Relaxed crystal structures

Mg5Fe(CO3)6 (P-3), relaxed in r2SCAN:
{"group": "P-3", "cell": {"a": 4.643, "c": 15.007}, "sites": [["Fe", "1a", 0, 0, 0], ["Mg", "2d", "1/3", "2/3", 0.1686], ["Mg", "2d", "2/3", "1/3", 0.3342], ["Mg", "1b", 0, 0, 0.5], ["C", "2d", "2/3", "1/3", 0.0854], ["C", "2c", 0, 0, 0.2512], ["C", "2d", "1/3", "2/3", 0.4171], ["O", "6g", 0.3928, 0.339, 0.0855], ["O", "6g", 0.2769, 0.0004, 0.2512], ["O", "6g", 0.0567, 0.6667, 0.4171]]}

Li2Mn(CO3)F2 (Pbam), relaxed in r2SCAN:
{"group": "Pbam", "cell": {"a": 9.291, "b": 11.943, "c": 3.178}, "sites": [["Li", "2a", 0, 0, 0], ["Li", "2d", 0, 0.5, 0.5], ["Li", "4g", 0.0084, 0.2861, 0], ["Mn", "4h", 0.2374, 0.1182, 0.5], ["C", "4h", 0.2755, 0.3621, 0.5], ["O", "4h", 0.3474, 0.455, 0.5], ["O", "4h", 0.1381, 0.361, 0.5], ["O", "4h", 0.3479, 0.2694, 0.5], ["F", "4g", 0.0941, 0.1442, 0], ["F", "4g", 0.3926, 0.0783, 0]]}

Li5V2Fe4C2F5 (P4/nmm), relaxed in r2SCAN:
{"group": "P4/nmm", "origin": 2, "cell": {"a": 2.888, "c": 79.4}, "sites": [["Fe", "2c", 0.25, 0.25, 0.0089], ["Fe", "2c", 0.25, 0.25, 0.9732], ["Fe", "2c", 0.25, 0.25, 0.0446], ["Fe", "2c", 0.25, 0.25, 0.9375], ["Fe", "2c", 0.25, 0.25, 0.0803], ["Fe", "2c", 0.25, 0.25, 0.9019], ["Fe", "2c", 0.25, 0.25, 0.1159], ["Fe", "2c", 0.25, 0.25, 0.8671], ["V", "2c", 0.25, 0.25, 0.1579], ["C", "2c", 0.25, 0.25, 0.8432], ["C", "2c", 0.25, 0.25, 0.1829], ["V", "2c", 0.25, 0.25, 0.8164], ["V", "2c", 0.25, 0.25, 0.2091], ["C", "2c", 0.25, 0.25, 0.7904], ["C", "2c", 0.25, 0.25, 0.2358], ["V", "2c", 0.25, 0.25, 0.7659], ["Li", "2c", 0.25, 0.25, 0.2647], ["F", "2c", 0.25, 0.25, 0.7352], ["F", "2c", 0.25, 0.25, 0.2895], ["Li", "2c", 0.25, 0.25, 0.7104], ["Li", "2c", 0.25, 0.25, 0.3143], ["F", "2c", 0.25, 0.25, 0.6857], ["F", "2c", 0.25, 0.25, 0.3391], ["Li", "2c", 0.25, 0.25, 0.6609], ["Li", "2c", 0.25, 0.25, 0.3638], ["F", "2c", 0.25, 0.25, 0.6362], ["F", "2c", 0.25, 0.25, 0.3886], ["Li", "2c", 0.25, 0.25, 0.6114], ["Li", "2c", 0.25, 0.25, 0.4133], ["F", "2c", 0.25, 0.25, 0.5867], ["F", "2c", 0.25, 0.25, 0.4381], ["Li", "2c", 0.25, 0.25, 0.5619], ["Li", "2c", 0.25, 0.25, 0.4629], ["F", "2c", 0.25, 0.25, 0.5371], ["F", "2c", 0.25, 0.25, 0.4876], ["Li", "2c", 0.25, 0.25, 0.5124]]}

Li18ZnNi3Mn4(CO3)8F18 (P-1), relaxed in r2SCAN:
{"group": "P-1", "cell": {"a": 4.771, "b": 8.268, "c": 17.18, "alpha": 89.98, "beta": 90, "gamma": 90}, "sites": [["Ni", "1a", 0, 0, 0], ["Zn", "1e", 0.5, 0.5, 0], ["Ni", "2i", 0.4981, 0.167, 0.2864], ["Mn", "2i", 0.0006, 0.3357, 0.1421], ["Mn", "2i", 0.4997, 0.8306, 0.143], ["C", "2i", 0.4998, 0.1648, 0.0698], ["C", "2i", 0.0005, 0.6683, 0.0696], ["C", "2i", -0.0044, 0.0016, 0.2242], ["C", "2i", 0.5049, 0.4984, 0.2242], ["O", "2i", 0.2298, 0.1583, 0.0701], ["O", "2i", 0.6451, 0.0337, 0.0698], ["O", "2i", 0.6233, 0.3033, 0.0714], ["O", "2i", 0.7313, 0.6613, 0.0703], ["O", "2i", 0.1451, 0.5367, 0.0706], ["O", "2i", 0.1261, 0.806, 0.0692], ["O", "2i", 0.2684, -0.004, 0.2238], ["O", "2i", 0.8737, 0.1424, 0.2251], ["O", "2i", 0.8527, 0.8721, 0.2217], ["O", "2i", 0.7724, 0.4862, 0.2235], ["O", "2i", 0.3825, 0.636, 0.2222], ["O", "2i", 0.3512, 0.3664, 0.2254], ["Li", "2i", 0.0006, 0.6673, 0.298], ["Li", "2i", 0.0022, 0.3456, 0.3067], ["Li", "2i", 0.4958, 0.8218, 0.3083], ["Li", "2i", 0.3265, -0.0022, 0.4323], ["Li", "2i", 0.8323, 0.1637, 0.4332], ["Li", "2i", 0.842, 0.8318, 0.4318], ["Li", "2i", 0.8306, 0.5051, 0.4324], ["Li", "2i", 0.3352, 0.6629, 0.4313], ["Li", "2i", 0.3345, 0.3386, 0.4326], ["F", "2i", 0.6452, 0.0023, 0.3623], ["F", "2i", 0.1719, 0.8264, 0.3666], ["F", "2i", 0.1796, 0.1764, 0.3627], ["F", "2i", 0.1524, 0.5027, 0.3674], ["F", "2i", 0.6721, 0.3202, 0.3634], ["F", "2i", 0.678, 0.6725, 0.3673], ["F", "1b", 0, 0, 0.5], ["F", "1h", 0.5, 0.5, 0.5], ["F", "2i", -0.0027, 0.3322, 0.4977], ["F", "2i", 0.5026, 0.8345, 0.5006]]}

Li18ZnNi3Mn4(CO3)8F18 (P3), relaxed in r2SCAN:
{"group": "P3", "cell": {"a": 4.778, "c": 34.046}, "sites": [["Ni", "1b", "1/3", "2/3", 0.0342], ["Ni", "1c", "2/3", "1/3", 0.1016], ["Ni", "1a", 0, 0, 0.1709], ["Zn", "1b", "1/3", "2/3", 0.2397], ["Mn", "1c", "2/3", "1/3", 0.3135], ["Mn", "1a", 0, 0, 0.3898], ["Mn", "1b", "1/3", "2/3", 0.4652], ["Mn", "1c", "2/3", "1/3", 0.5437], ["C", "1c", "2/3", "1/3", 0], ["C", "1a", 0, 0, 0.0704], ["C", "1b", "1/3", "2/3", 0.1398], ["C", "1c", "2/3", "1/3", 0.2091], ["C", "1a", 0, 0, 0.2804], ["C", "1b", "1/3", "2/3", 0.3564], ["C", "1c", "2/3", "1/3", 0.4326], ["C", "1a", 0, 0, 0.5101], ["O", "3d", 0.4096, 0.3585, -0.0001], ["O", "3d", 0.2697, -0.0007, 0.0707], ["O", "3d", 0.0614, 0.6632, 0.1401], ["O", "3d", 0.9307, 0.322, 0.2095], ["O", "3d", 0.7209, -0.0204, 0.281], ["O", "3d", 0.5953, 0.6527, 0.3568], ["O", "3d", 0.39, 0.3177, 0.4329], ["O", "3d", 0.2524, -0.0319, 0.5101], ["Li", "1b", "1/3", "2/3", 0.5561], ["F", "3d", 0.6532, 0.0003, 0.5838], ["Li", "3d", 0.3304, 0.0014, 0.6223], ["F", "1a", 0, 0, 0.6519], ["F", "1b", "1/3", "2/3", 0.652], ["F", "1c", "2/3", "1/3", 0.6523], ["Li", "3d", 0.6659, 0, 0.691], ["F", "3d", 0.333, -0.0001, 0.7207], ["Li", "1a", 0, 0, 0.7597], ["Li", "1b", "1/3", "2/3", 0.7597], ["Li", "1c", "2/3", "1/3", 0.7596], ["F", "3d", 0.6666, 0.0006, 0.7894], ["Li", "3d", 0.3325, -0.0012, 0.8283], ["F", "1a", 0, 0, 0.8576], ["F", "1b", "1/3", "2/3", 0.8577], ["F", "1c", "2/3", "1/3", 0.8587], ["Li", "3d", 0.67, 0.0118, 0.8971], ["F", "3d", 0.3164, -0.0151, 0.9266], ["Li", "1b", "1/3", "2/3", 0.9569], ["Li", "1a", 0, 0, 0.9642]]}
